Relaxed crystal structures

PbSe (Cmcm), relaxed in r2SCAN:
{"group": "Cmcm", "cell": {"a": 4.314, "b": 12.257, "c": 4.449}, "sites": [["Pb", "4c", 0, 0.1315, 0.25], ["Se", "4c", 0, 0.3607, 0.25]]}

AgF (Cmcm), relaxed in r2SCAN:
{"group": "Cmcm", "cell": {"a": 3.104, "b": 9.6, "c": 3.771}, "sites": [["Ag", "4c", 0, 0.1147, 0.25], ["F", "4c", 0, 0.3718, 0.25]]}

LaN (Cmcm), relaxed in r2SCAN:
{"group": "Cmcm", "cell": {"a": 3.604, "b": 11.762, "c": 3.722}, "sites": [["La", "4c", 0, 0.1413, 0.25], ["N", "4c", 0, 0.3389, 0.25]]}

KF (Cmcm), relaxed in r2SCAN:
{"group": "Cmcm", "cell": {"a": 3.365, "b": 10.026, "c": 4.132}, "sites": [["K", "4c", 0, 0.1193, 0.25], ["F", "4c", 0, 0.3802, 0.25]]}

InI (Cmcm), relaxed in PBEsol:
{"group": "Cmcm", "cell": {"a": 4.74, "b": 12.458, "c": 4.689}, "sites": [["In", "4c", 0, 0.0978, 0.25], ["I", "4c", 0, 0.355, 0.25]]}
